Relaxed surfaces of Pt9S14Rb10 (R3m)

Miller indices refer to the conventional cell with roughly a = 12.2 Å, c = 21.8 Å. A slab's termination, or an adsorbate's site, needn't be the most stable one. Unless it was free, the lattice is the bulk crystal's, which may come from another functional.

A (0001) slab (18 Pt, 20 Rb and 28 S atoms), relaxed in r2SCAN with the first 24 atoms held:
66
Lattice="12.1382 0 0 -6.0691 10.512 0 0 0 28.0839" pbc="T T F"
Rb 0 0 11.268
S 6.069 0.127 12.096
S 3.144 5.193 12.096
S 8.994 5.193 12.096
S 0 7.008 12.14
S 2.846 1.643 12.237
S 9.292 1.643 12.237
S 6.069 7.226 12.237
Rb 6.069 3.504 12.653
Rb 0 3.559 12.831
Rb -2.987 8.733 12.831
Rb 2.987 8.733 12.831
Rb 0 7.008 15.252
Rb 6.069 0.34 15.647
Rb 3.329 5.086 15.647
Rb 8.809 5.086 15.647
Rb 0 0 16.046
S 2.944 1.7 16.433
S 9.194 1.7 16.433
S 6.069 3.504 16.418
S 0 3.871 16.366
S 6.069 7.113 16.433
S -2.716 8.576 16.366
S 2.716 8.576 16.366
Rb 0 0 7.728
Rb 0 3.792 8.554
Rb -2.785 8.616 8.554
Rb 2.785 8.616 8.554
Rb 6.069 3.504 8.721
S 6.069 0.104 9.121
S 2.655 1.533 9.089
S 9.483 1.533 9.089
S 3.125 5.204 9.121
S 9.013 5.204 9.121
S 0 7.008 9.117
S 6.069 7.447 9.089
Pt 4.333 0.788 10.631
Pt 7.805 0.788 10.631
Pt 2.849 3.358 10.631
Pt 9.289 3.358 10.631
Pt -1.563 6.106 10.637
Pt 1.563 6.106 10.637
Pt 4.585 6.365 10.631
Pt 7.553 6.365 10.631
Pt 0 8.813 10.637
Pt 4.509 2.603 17.941
Pt 7.63 2.603 17.941
Pt -1.485 2.84 17.931
Pt 1.485 2.84 17.931
Pt 6.069 5.306 17.941
Pt -4.352 7.806 17.931
Pt 4.352 7.806 17.931
Pt -2.867 10.378 17.931
Pt 2.867 10.378 17.931
Rb 0 7.008 18.645
S 2.922 1.687 19.391
S 9.216 1.687 19.391
S 6.069 7.138 19.391
S 6.069 3.504 19.464
S 0 3.718 19.546
S -2.85 8.653 19.546
S 2.85 8.653 19.546
Rb 0 0 20.005
Rb 6.069 0.204 20.09
Rb 3.212 5.154 20.09
Rb 8.927 5.154 20.09

A (11-20) slab (18 Pt, 20 Rb and 28 S atoms), relaxed in r2SCAN with the first 46 atoms held:
66
Lattice="10.1211 0 0 -4.4361 15.1689 0 0 0 30.9822" pbc="T T F"
Rb 0.478 0.459 12.457
S 6.838 1.196 12.457
S 9.024 3.502 12.457
Rb 3.926 3.768 12.457
S 1.851 6.488 12.457
Rb 6.747 6.475 12.457
S 4.006 8.525 12.457
Pt 1.683 8.828 12.457
S -0.658 9.082 12.457
Rb 6.716 10.83 12.457
S 1.525 11.176 12.457
Rb 3.77 13.331 12.457
Rb -0.365 14.143 12.457
Pt 7.255 3.017 13.942
Pt -0.191 10.78 14.019
Pt 3.408 7.026 14.179
Rb -0.119 7.406 15.197
S 5.659 12.971 15.173
Pt -2.09 12.754 15.318
S -2.12 15.114 15.302
S 5.382 2.809 15.401
S 7.514 4.871 15.381
Rb 3.217 10.41 15.444
Rb 0.375 2.826 15.539
S -1.896 10.394 15.582
S 0.235 12.455 15.601
Pt 5.189 5.17 15.664
S 5.158 7.53 15.68
S 2.817 5.386 15.809
Rb 2.724 14.991 15.786
Pt -3.871 14.61 16.803
Pt 7.088 3.196 16.963
Pt -0.024 10.602 17.041
S 1.164 0.941 18.526
Pt 8.962 1.243 18.526
S 6.621 1.497 18.526
Rb 3.874 3.246 18.526
S 8.803 3.592 18.526
Rb 0.927 5.746 18.526
Rb 6.913 6.559 18.526
Rb 3.321 8.044 18.526
S -0.441 8.781 18.526
S 1.745 11.086 18.526
Rb 6.769 11.352 18.526
Rb -0.532 14.059 18.526
S 4.694 14.073 18.526
Pt 7.386 3.005 7.694
S 5.828 2.4 9.179
Rb 0.517 3.19 9.21
S 7.762 4.555 9.266
Pt 5.432 4.751 9.305
S 3.111 4.964 9.502
S 5.396 7.071 9.462
Rb 0.339 7.421 9.68
Pt 7.463 2.791 10.835
Pt 3.589 6.805 10.89
Pt 0.184 10.375 20.147
Pt -3.69 14.39 20.092
Rb 3.182 15.006 21.302
S 5.953 12.548 21.48
S -1.882 14.655 21.52
S 0.484 12.139 21.716
Pt -1.847 12.336 21.677
S -1.45 9.984 21.804
Rb 3.359 10.775 21.773
Pt 0.108 10.589 23.288

A (11-20) slab (18 Pt, 20 Rb and 28 S atoms), relaxed in r2SCAN with the first 46 atoms held:
66
Lattice="10.1211 0 0 -4.4361 15.1689 0 0 0 30.9822" pbc="T T F"
Rb 0.478 0.459 12.457
S 6.838 1.196 12.457
S 9.024 3.502 12.457
Rb 3.926 3.768 12.457
S 1.851 6.488 12.457
Rb 6.747 6.475 12.457
S 4.006 8.525 12.457
Pt 1.683 8.828 12.457
S -0.658 9.082 12.457
Rb 6.716 10.83 12.457
S 1.525 11.176 12.457
Rb 3.77 13.331 12.457
Rb -0.365 14.143 12.457
Pt 7.255 3.017 13.942
Pt -0.191 10.78 14.019
Pt 3.408 7.026 14.179
Rb -0.119 7.406 15.197
S 5.659 12.971 15.173
Pt -2.09 12.754 15.318
S -2.12 15.114 15.302
S 5.382 2.809 15.401
S 7.514 4.871 15.381
Rb 3.217 10.41 15.444
Rb 0.375 2.826 15.539
S -1.896 10.394 15.582
S 0.235 12.455 15.601
Pt 5.189 5.17 15.664
S 5.158 7.53 15.68
S 2.817 5.386 15.809
Rb 2.724 14.991 15.786
Pt -3.871 14.61 16.803
Pt 7.088 3.196 16.963
Pt -0.024 10.602 17.041
S 1.164 0.941 18.526
Pt 8.962 1.243 18.526
S 6.621 1.497 18.526
Rb 3.874 3.246 18.526
S 8.803 3.592 18.526
Rb 0.927 5.746 18.526
Rb 6.913 6.559 18.526
Rb 3.321 8.044 18.526
S -0.441 8.781 18.526
S 1.745 11.086 18.526
Rb 6.769 11.352 18.526
Rb -0.532 14.059 18.526
S 4.694 14.073 18.526
Pt 7.373 2.973 7.698
Rb 0.542 3.17 9.133
S 5.806 2.389 9.202
S 7.791 4.529 9.251
Pt 5.465 4.762 9.314
S 3.135 4.96 9.503
S 5.401 7.074 9.475
Rb 0.315 7.385 9.69
Pt 7.473 2.783 10.83
Pt 3.584 6.811 10.885
Pt -3.694 14.395 20.097
Pt 0.194 10.368 20.152
Rb 3.157 14.97 21.292
S 5.978 12.545 21.479
S -1.878 14.658 21.507
S 0.512 12.114 21.732
Pt -1.813 12.346 21.669
S -1.473 9.973 21.78
Rb 3.385 10.754 21.849
Pt 0.094 10.557 23.284

A (0001) slab (18 Pt, 20 Rb and 28 S atoms), relaxed in r2SCAN with the first 25 atoms held:
66
Lattice="12.1382 0 0 -6.0691 10.512 0 0 0 30.1105" pbc="T T F"
Rb 6.069 3.504 12.258
Rb 0 3.559 12.437
Rb -2.987 8.733 12.437
Rb 2.987 8.733 12.437
Rb 0 7.008 14.858
Rb 6.069 0.34 15.252
Rb 3.329 5.086 15.252
Rb 8.809 5.086 15.252
Rb 0 0 15.652
S 2.944 1.7 16.038
S 9.194 1.7 16.038
S 6.069 3.504 16.024
S 0 3.871 15.972
S 6.069 7.113 16.038
S -2.716 8.576 15.972
S 2.716 8.576 15.972
Pt 4.507 2.602 17.537
Pt 7.632 2.602 17.537
Pt -1.485 2.846 17.534
Pt 1.485 2.846 17.534
Pt 6.069 5.308 17.537
Pt -4.347 7.803 17.534
Pt 4.347 7.803 17.534
Pt -2.862 10.375 17.534
Pt 2.862 10.375 17.534
Rb 0 3.626 8.119
Rb -2.929 8.699 8.119
Rb 2.929 8.699 8.119
Rb 6.069 3.504 8.253
S 2.824 1.63 8.723
S 9.314 1.63 8.723
S 6.069 7.251 8.723
S 6.069 0.114 8.807
S 3.133 5.199 8.807
S 9.005 5.199 8.807
S 0 7.008 8.767
Rb 0 0 10.249
Pt 4.355 0.801 10.302
Pt 7.783 0.801 10.302
Pt 2.871 3.372 10.302
Pt 9.267 3.372 10.302
Pt -1.562 6.106 10.276
Pt 1.562 6.106 10.276
Pt 4.585 6.34 10.302
Pt 7.553 6.34 10.302
Pt 0 8.812 10.276
S 6.069 0.097 11.808
S 3.118 5.208 11.808
S 9.02 5.208 11.808
S 0 7.008 11.786
S 2.805 1.62 11.885
S 9.333 1.62 11.885
S 6.069 7.273 11.885
Rb 0 7.008 18.175
S 2.925 1.689 19.01
S 9.213 1.689 19.01
S 6.069 7.135 19.01
S 6.069 3.504 19.089
S 0 3.742 19.149
S -2.828 8.641 19.149
S 2.828 8.641 19.149
Rb 0 0 19.548
Rb 6.069 0.072 19.491
Rb 3.097 5.22 19.491
Rb 9.042 5.22 19.491
Rb 6.069 3.504 22.247

A (01-15) slab (27 Pt, 30 Rb and 42 S atoms), relaxed in r2SCAN with the first 49 atoms held:
99
Lattice="12.1382 0 0 6.0691 18.9809 0 0 0 30.707" pbc="T T F"
S 8.994 13.795 12.72
S 15.283 13.795 12.72
S 12.138 4.94 13.126
Pt 4.347 9.17 13.055
Pt 7.791 9.17 13.055
S 6.069 4.621 13.315
Rb 6.069 1.404 13.82
Rb 6.069 12.451 13.884
S 2.944 2.962 14.023
S 9.194 2.962 14.023
Pt 6.069 6.869 14.017
Rb 12.138 8.683 13.953
Rb 12.138 12.57 14.027
S 9.292 10.573 14.216
S 14.984 10.573 14.216
Rb 12.138 1.244 14.319
S 6.069 9.119 14.669
Rb 12.138 16.685 14.935
Pt 1.485 4.595 14.961
Pt 10.653 4.595 14.961
Pt 4.507 4.371 15.058
Pt 7.632 4.371 15.058
S 9.422 18.561 15.36
S 14.855 18.561 15.36
Rb 8.809 15.063 16.038
Rb 15.467 15.063 16.038
S 6.069 17.236 15.984
Pt 3.207 1.841 16.109
Pt 8.931 1.841 16.109
S 6.069 5.785 16.107
S 12.138 6.023 16.112
Rb 3.082 7.643 16.081
Rb 9.056 7.643 16.081
S 2.925 4.092 16.764
S 9.214 4.092 16.764
Pt 7.791 18.448 17.099
Pt 16.485 18.448 17.099
S 12.138 14.218 17.17
S 6.069 13.899 17.359
Rb 12.138 2.748 17.928
Rb 6.069 10.682 17.864
Rb 12.138 17.961 17.997
Rb 6.069 2.867 18.072
S 9.194 12.24 18.067
S 15.082 12.24 18.067
Pt 6.069 16.147 18.061
S 3.223 0.87 18.26
S 8.915 0.87 18.26
Rb 12.138 10.522 18.364
Rb 9.063 15.34 8.12
Rb 15.214 15.34 8.12
S 6.069 14.243 9.065
S 12.138 14.504 9.108
Rb 12.138 11.233 9.915
S 9.177 12.626 9.986
S 15.099 12.626 9.986
Pt 12.138 16.601 9.954
Rb 6.069 10.896 10.2
Rb 12.138 7.329 10.69
Pt 4.557 14.136 10.877
Pt 7.581 14.136 10.877
Pt 10.626 14.222 10.985
Pt 13.65 14.222 10.985
S 9.491 9.261 11.364
S 14.786 9.261 11.364
S 6.069 7.95 11.929
S 6.069 15.558 11.966
Pt 9.368 11.533 12.081
Pt 14.908 11.533 12.081
S 12.138 15.759 12.056
Rb 3.272 5.89 12.194
Rb 8.867 5.89 12.194
Rb 8.894 17.137 12.218
Rb 15.382 17.137 12.218
S 6.069 18.397 18.702
Pt 10.644 13.903 18.99
Pt 13.633 13.903 18.99
Rb 6.069 6.922 19.111
Pt 4.518 13.621 19.128
Pt 7.62 13.621 19.128
S 3.462 8.908 19.461
S 8.676 8.908 19.461
S 12.138 7.86 20.011
S 12.138 15.345 20.124
Rb 8.93 16.845 20.136
Rb 15.346 16.845 20.136
Pt 8.976 11.144 20.194
Pt 15.3 11.144 20.194
S 6.069 15.08 20.162
S 9.234 13.417 20.8
S 15.043 13.417 20.8
Pt 10.449 8.973 21.15
Pt 13.827 8.973 21.15
Rb 6.069 8.769 22.146
Rb 12.138 12.269 22.125
Rb 6.069 12.484 22.156
S 8.918 10.337 22.385
S 15.358 10.337 22.385
S 12.138 9.098 22.663

A (10-14) slab (27 Pt, 30 Rb and 42 S atoms), relaxed in r2SCAN with the first 68 atoms held:
99
Lattice="12.1382 0 0 0 15.8042 0 0 0 34.1219" pbc="T T F"
S 2.716 10.861 12.197
S 9.422 10.861 12.197
S 6.069 0.976 12.581
Rb 0 8.51 12.61
S 0 0.828 12.768
Rb 6.069 8.996 12.807
Pt 4.347 12.268 13.224
Pt 7.791 12.268 13.224
Rb 0 13.27 13.426
S 3.125 7.667 13.936
S 9.013 7.667 13.936
Rb 3.082 15.57 13.991
Rb 9.056 15.57 13.991
S 6.069 13.54 14.22
Pt 2.862 9.987 14.413
Pt 9.277 9.987 14.413
Rb 2.74 4.301 14.803
Rb 9.398 4.301 14.803
S 0 6.06 14.756
S 6.069 5.711 14.88
S 2.846 12.261 15.046
S 9.292 12.261 15.046
Rb 6.069 2.414 15.341
Pt 1.563 7.56 15.681
Pt 10.576 7.56 15.681
Pt 4.584 7.341 15.791
Pt 7.554 7.341 15.791
Rb 6.069 10.802 16.274
S 0 2.867 16.437
Rb 0 10.836 16.458
S 3.144 9.047 16.56
S 8.994 9.047 16.56
Pt 0 5.159 16.932
S 3.353 1.538 17.054
S 8.785 1.538 17.054
S 0 7.458 17.439
Rb 6.069 14.992 17.467
S 6.069 7.31 17.625
Rb 0 15.478 17.664
Pt 1.722 2.946 18.081
Pt 10.416 2.946 18.081
Rb 6.069 3.947 18.284
Rb 2.987 6.248 18.848
Rb 9.151 6.248 18.848
S 2.944 14.149 18.793
S 9.194 14.149 18.793
S 0 4.217 19.077
Pt 3.207 0.664 19.27
Pt 8.931 0.664 19.27
S 6.069 12.542 19.613
Rb 3.329 10.783 19.66
Rb 8.809 10.783 19.66
S 0 12.192 19.737
S 3.223 2.938 19.903
S 8.915 2.938 19.903
Rb 0 8.896 20.198
Pt 4.507 14.041 20.538
Pt 7.632 14.041 20.538
Pt 1.485 13.823 20.648
Pt 10.653 13.823 20.648
Rb 0 1.48 21.131
Rb 6.069 1.514 21.315
S 6.069 9.349 21.294
S 2.925 15.529 21.417
S 9.214 15.529 21.417
Pt 6.069 11.641 21.789
S 2.716 8.02 21.911
S 9.422 8.02 21.911
Rb 0 0.997 7.775
S 2.889 0.854 9.108
S 9.249 0.854 9.108
S 6.069 15.467 9.904
Rb 3.393 13.595 10.032
Rb 8.745 13.595 10.032
S 0 14.687 10.173
Rb 0 11.498 10.284
Pt 4.443 1.082 10.816
Pt 7.695 1.082 10.816
Pt 1.421 0.715 10.939
Pt 10.718 0.715 10.939
S 6.069 12.183 11.573
Rb 0 3.84 11.657
S 2.823 2.366 11.86
S 9.315 2.366 11.86
Pt 6.069 14.507 12.058
S 6.069 13.968 22.305
Rb 0 5.449 22.381
S 0 14.161 22.446
Rb 0 11.227 22.92
Pt 4.318 9.363 22.991
Pt 7.82 9.363 22.991
Pt 1.251 8.428 23.601
Pt 10.887 8.428 23.601
Rb 3.323 12.817 23.667
Rb 8.815 12.817 23.667
S 6.069 10.636 23.904
S 2.815 9.622 24.812
S 9.323 9.622 24.812
Rb 0 8.741 26.703
